Relaxed surfaces of AlNaO2 (Cm)

Miller indices refer to the conventional cell with roughly a = 5.4 Å, b = 31.2 Å, c = 5.2 Å, beta = 90.0°. A slab's termination, or an adsorbate's site, needn't be the most stable one. Unless it was free, the lattice is the bulk crystal's, which may come from another functional.

A (010) slab (9 Al, 9 Na and 18 O atoms), relaxed in r2SCAN with the first 12 atoms held:
36
Lattice="5.2926 0 0 0.0138 5.3781 0 0 0 28.9606" pbc="T T F"
O 2.315 3.345 12.234
Na 5.203 3.049 12.521
Al 2.67 5.036 12.595
O 4.404 5.196 12.904
O 1.741 0.149 14.012
Al 0.012 0.327 14.324
Na 2.582 2.295 14.281
O 4.925 2.032 14.618
O 4.932 4.721 15.742
Al 0.019 3.016 16.035
Na 2.589 4.984 16.078
O 1.748 2.838 16.347
O 1.855 0.21 7.099
Na 2.639 2.349 7.158
Al 0.304 0.466 7.646
O 4.866 2.019 7.699
O 4.936 4.725 8.776
Al 0.019 3.026 9.075
Na 2.702 4.97 9.091
O 1.737 2.839 9.402
O 4.387 2.508 10.479
Al 2.659 2.341 10.818
Na 5.242 0.376 10.864
O 2.277 0.653 11.18
O 4.387 2.506 17.444
Na 5.223 0.394 17.73
Al 2.658 2.349 17.784
O 2.261 0.656 18.112
O 2.278 3.347 19.186
Na 5.247 3.169 19.528
Al 2.654 5.033 19.516
O 4.387 5.186 19.823
O 1.718 0.17 20.917
Al 0.074 0.636 20.954
Na 2.606 2.386 21.428
O 4.89 2.136 21.493

A (010) slab (9 Al, 9 Na and 18 O atoms), relaxed in r2SCAN:
36
Lattice="5.2926 0 0 0.0138 5.3781 0 0 0 29.2353" pbc="T T F"
O 4.915 2.107 7.525
Na 2.621 2.353 7.54
O 1.746 0.109 7.998
Al 0.105 0.596 8.029
O 4.414 5.157 9.171
Al 2.668 5 9.417
Na 5.223 3.121 9.516
O 2.319 3.315 9.773
O 2.206 0.638 10.784
Al 2.597 2.305 11.188
Na 5.244 0.394 11.265
O 4.283 2.417 11.691
O 1.63 2.84 12.551
Na 2.633 4.927 12.764
Al 5.255 3.045 13.004
O 4.852 4.741 13.224
Al 0.164 0.271 14.618
O 1.858 0.266 14.618
O 4.977 2.13 14.618
Na 2.561 2.312 14.618
O 4.852 4.741 16.011
Al 5.255 3.045 16.231
Na 2.633 4.927 16.472
O 1.63 2.84 16.685
O 4.283 2.417 17.544
Na 5.244 0.394 17.97
Al 2.597 2.305 18.048
O 2.206 0.638 18.451
O 2.319 3.315 19.463
Na 5.223 3.121 19.72
Al 2.668 5 19.818
O 4.414 5.157 20.065
O 1.746 0.109 21.238
Al 0.105 0.596 21.206
O 4.915 2.107 21.711
Na 2.621 2.353 21.696

A (110) slab (18 Al, 18 Na and 36 O atoms), relaxed in r2SCAN with the first 27 atoms held:
72
Lattice="5.2926 0 0 0.0069 15.7701 0 0 0 25.1766" pbc="T T F"
Na 5.224 12.171 10.739
Al 2.683 6.885 10.941
O 4.418 7.217 11.045
O 2.335 12.504 10.981
O 1.769 8.365 11.183
O 4.883 3.11 11.333
Al 0.039 8.703 11.306
Na 2.662 3.58 11.441
O 4.883 0.354 11.81
Na 5.277 5.263 11.975
Na 2.669 15.718 12.07
O 2.26 5.706 12.173
Al 0.203 1.887 12.466
O 1.896 1.887 12.467
Al 2.69 12.437 12.709
O 4.952 9.283 12.935
O 4.425 12.159 12.919
Na 5.284 14.312 13.139
Na 2.609 8.996 13.252
O 1.775 11.125 13.434
O 2.267 13.962 13.474
Al 0.046 10.847 13.664
Al 2.637 5.587 13.884
O 4.333 5.143 14.078
O 5.011 2.204 14.297
Na 5.231 7.391 14.295
Na 2.608 2.235 14.476
Na 2.636 8.113 7.748
O 4.899 8.31 7.739
O 4.465 11.282 7.71
Na 0.009 13.413 7.836
Al 2.795 11.488 7.885
O 1.778 10.184 8.2
O 2.235 13.069 8.153
Al 0.02 9.832 8.382
O 4.359 4.231 8.775
Al 2.725 4.611 8.918
Na 5.221 6.515 8.919
Na 2.592 1.22 9.004
O 4.927 1.295 9.123
O 1.669 3.336 9.237
O 2.31 6.219 9.292
Al 5.261 2.941 9.617
O 4.328 14.216 9.734
Al 2.628 13.767 9.756
O 1.655 15.189 9.965
O 4.956 9.972 10.135
Al 5.263 15.663 10.167
Na 2.623 10.259 10.51
O 1.683 4.326 14.635
O 2.386 7.193 14.568
Al 0.007 3.962 14.913
O 4.322 15.098 14.984
Al 2.615 14.608 15.098
O 1.671 0.336 15.36
Al 5.264 0.702 15.417
O 4.952 10.865 15.412
Na 2.619 11.365 15.73
Al 0.172 9.46 16.243
Al 2.688 7.704 16.282
O 4.446 8.12 16.349
Na 5.261 13.32 16.29
O 2.316 13.461 16.34
O 1.84 9.284 16.376
O 4.934 4.008 16.643
O 4.743 1.219 17.008
Na 2.641 4.417 17.103
O 2.251 6.525 17.408
Al 0.25 2.639 17.52
Na 2.606 0.632 17.559
Na 0.023 6.261 17.568
O 1.783 2.63 18.148

A (130) slab (27 Al, 27 Na and 54 O atoms), relaxed in r2SCAN with the first 48 atoms held:
108
Lattice="5.2926 0 0 0.0206 17.5084 0 0 0 29.3348" pbc="T T F"
O 4.883 3.439 12.008
Al 0.203 5.098 12.169
O 1.896 5.099 12.17
Na 5.231 10.898 12.246
O 4.959 14.526 12.246
Na 5.238 16.855 12.183
Na 2.616 14.946 12.325
O 2.349 17.246 12.313
Na 2.662 3.13 12.378
Al 2.637 9.054 12.4
O 2.342 10.778 12.641
O 4.333 8.689 12.72
O 1.677 8.1 13.509
Na 5.277 2.114 13.822
O 5.011 5.955 13.818
O 1.782 13.362 13.759
Al 0.053 13.722 13.773
Al 5.298 7.806 13.888
Al 2.683 0.197 13.981
Na 2.608 6.038 13.979
Al 2.697 11.879 13.976
O 4.432 12.226 13.975
O 2.26 1.881 14.248
O 4.439 17.504 14.265
O 1.789 16.674 15.069
O 4.966 14.767 15.15
O 4.333 3.482 15.423
O 1.677 4.467 15.395
Al 5.298 4.946 15.373
Al 0.06 16.479 15.371
Al 2.637 3.012 15.537
O 4.896 8.399 15.492
Na 2.675 8.88 15.453
Na 5.291 10.646 15.452
O 2.274 11.127 15.507
Na 2.623 14.59 15.539
O 4.896 5.917 16.781
Al 0.217 7.576 16.942
O 1.91 7.577 16.943
Na 5.231 1.825 16.956
Na 5.245 13.376 17.019
O 4.973 17.004 17.019
O 2.342 2.216 17.086
Na 2.63 17.424 17.098
Na 2.675 5.608 17.152
Al 2.651 11.532 17.174
O 2.356 13.256 17.414
O 4.347 11.167 17.493
Na 2.543 12.344 7.346
Na 5.296 8.651 7.439
Na 5.184 14.142 7.391
O 4.812 11.961 7.461
O 2.167 14.564 7.586
O 2.258 8.248 7.892
O 4.421 6.288 7.975
Al 2.766 6.639 8.029
O 1.746 5.472 8.71
Na 2.614 3.335 9.014
O 1.693 10.844 8.998
Al 5.255 11.273 8.964
Na 5.277 17.044 9.036
Al 0.026 5.278 9.142
Al 2.619 15.164 9.143
O 4.943 3.567 9.2
Al 2.657 9.428 9.202
O 4.384 9.716 9.226
O 4.377 15.004 9.483
O 2.228 16.877 9.452
O 4.943 12.267 10.421
O 1.751 14.223 10.381
O 4.318 0.993 10.624
O 1.666 1.982 10.576
Al 5.272 2.477 10.566
Al 0.022 13.995 10.579
Al 2.614 0.496 10.706
O 4.957 5.998 10.732
Na 5.289 8.221 10.651
O 2.273 8.608 10.738
Na 2.582 12.153 10.666
Na 2.734 6.39 10.809
O 1.727 10.607 18.371
O 1.797 15.845 18.501
Al 0.065 16.109 18.5
Na 5.293 4.536 18.594
O 5.067 8.471 18.613
Al 0.036 10.364 18.647
Na 2.678 8.621 18.675
O 4.433 14.663 18.698
Al 2.69 2.619 18.772
Al 2.686 14.314 18.786
O 4.432 2.449 19.066
O 2.248 4.318 19.097
Al 0.129 1.241 19.761
O 1.794 1.543 19.826
O 4.899 17.163 19.91
Al 2.694 5.669 20.035
O 4.347 6.009 20.017
Al 5.292 7.457 20.134
O 1.697 7.015 20.337
O 4.906 10.959 20.271
Na 0.033 13.451 20.423
O 2.303 13.783 20.379
Na 2.694 16.567 20.456
Na 2.628 11.604 20.551
O 4.803 8.425 21.499
Al 0.254 9.98 21.531
Na 2.677 8.245 22.206
O 1.77 10.218 22.156

A (100) slab (36 Al, 36 Na and 72 O atoms), relaxed in r2SCAN with the first 46 atoms held:
144
Lattice="5.2926 0 0 0 31.0783 0 0 0 26.5433" pbc="T T F"
Na 5.21 10.428 11.117
Al 5.277 13.928 11.149
Al 5.277 17.15 11.149
Na 5.21 20.651 11.117
Na 5.263 3.411 11.157
Na 5.263 27.668 11.157
O 2.246 3.813 11.428
O 2.321 10.715 11.412
O 2.321 20.363 11.412
O 2.246 27.265 11.428
O 4.939 7.208 12.788
O 4.876 14.141 12.846
O 4.876 16.938 12.846
O 4.939 23.871 12.788
O 4.997 0 12.924
Na 2.655 13.696 13.033
Na 2.655 17.382 13.033
Na 2.594 0 13.104
Al 2.623 3.404 13.093
Na 2.596 6.871 13.051
Al 2.676 10.354 13.104
Al 2.676 20.724 13.104
Na 2.596 24.207 13.051
Al 2.623 27.674 13.093
O 4.32 2.933 13.208
O 4.32 28.145 13.208
O 4.411 10.045 13.263
O 4.411 21.033 13.263
O 1.664 2.047 13.637
O 1.762 8.937 13.594
O 1.762 22.141 13.594
O 1.664 29.031 13.637
Al 5.284 1.611 13.838
Na 5.217 5.111 13.806
Al 0.032 8.625 13.773
Na 5.27 12.129 13.846
Al 0.196 15.539 13.754
O 1.89 15.539 13.755
Na 5.27 18.95 13.846
Al 0.032 22.454 13.773
Na 5.217 25.967 13.806
Al 5.284 29.467 13.838
O 2.328 4.824 14.101
O 2.253 11.726 14.117
O 2.253 19.352 14.117
O 2.328 26.255 14.101
Na 2.643 0 7.453
Na 2.643 6.944 7.457
O 4.906 7.124 7.491
O 4.906 23.954 7.491
Na 2.643 24.134 7.457
O 4.957 0 7.723
O 4.389 2.941 7.869
O 4.389 28.138 7.869
O 4.464 10.053 7.953
O 4.464 21.026 7.953
Al 2.756 3.281 8.119
Al 2.756 27.798 8.119
O 1.718 1.953 8.194
Al 2.798 10.231 8.186
Al 2.798 20.847 8.186
O 1.718 29.126 8.194
O 1.78 8.887 8.283
O 1.78 22.191 8.283
Na 5.239 5.18 8.365
Al 0.017 8.521 8.381
Al 0.017 22.557 8.381
Na 5.239 25.898 8.365
Al 0.011 1.548 8.475
Na 0.017 12.157 8.462
Na 0.017 18.921 8.462
Al 0.011 29.53 8.475
O 2.303 4.808 8.7
O 2.238 11.739 8.717
O 2.238 19.34 8.717
O 2.303 26.27 8.7
O 4.93 8.355 10.132
O 4.93 22.723 10.132
O 4.926 1.43 10.195
O 4.926 29.648 10.195
Al 2.668 5.207 10.438
Al 2.638 12.161 10.416
O 4.972 15.539 10.404
Al 2.638 18.917 10.416
Al 2.668 25.872 10.438
O 4.347 12.571 10.469
Na 2.608 15.539 10.505
O 4.347 18.507 10.469
Na 2.735 1.788 10.557
O 4.394 5.483 10.564
Na 2.577 8.588 10.571
Na 2.577 22.491 10.571
O 4.394 25.595 10.564
Na 2.735 29.29 10.557
O 1.724 6.573 10.912
O 1.669 13.508 10.881
O 1.669 17.57 10.881
O 1.724 24.505 10.912
Al 0.205 0 11.092
O 1.889 0 11.093
Al 0.003 6.92 11.081
Al 0.003 24.158 11.081
O 4.858 1.401 15.529
O 4.916 8.338 15.485
O 4.916 22.741 15.485
O 4.858 29.677 15.529
O 4.999 15.539 15.575
Al 2.61 12.097 15.833
O 4.317 12.603 15.82
Na 2.627 15.539 15.781
O 4.317 18.475 15.82
Al 2.61 18.981 15.833
Al 2.666 5.109 15.86
Na 2.61 8.811 15.889
Na 2.61 22.268 15.889
Al 2.666 25.969 15.86
O 4.43 5.484 15.963
O 4.43 25.594 15.963
Na 2.637 1.844 16.063
Al 0.15 6.834 16.082
Al 0.15 24.244 16.082
Na 2.637 29.235 16.063
O 1.819 6.646 16.185
O 1.819 24.432 16.185
Al 0.25 0 16.257
O 1.677 13.526 16.348
O 1.677 17.552 16.348
Al 5.273 13.898 16.461
Al 5.273 17.181 16.461
O 2.229 3.795 16.827
O 2.305 10.743 16.848
Na 5.261 10.695 16.846
O 2.305 20.335 16.848
Na 5.261 20.384 16.846
O 2.229 27.283 16.827
O 1.766 0 16.905
Na 0.009 3.537 16.962
Na 0.009 27.541 16.962
O 4.805 14.137 18.139
O 4.805 16.941 18.139
Na 2.607 13.639 18.554
Na 2.607 17.439 18.554
Al 0.225 15.539 18.83
O 1.776 15.539 19.428
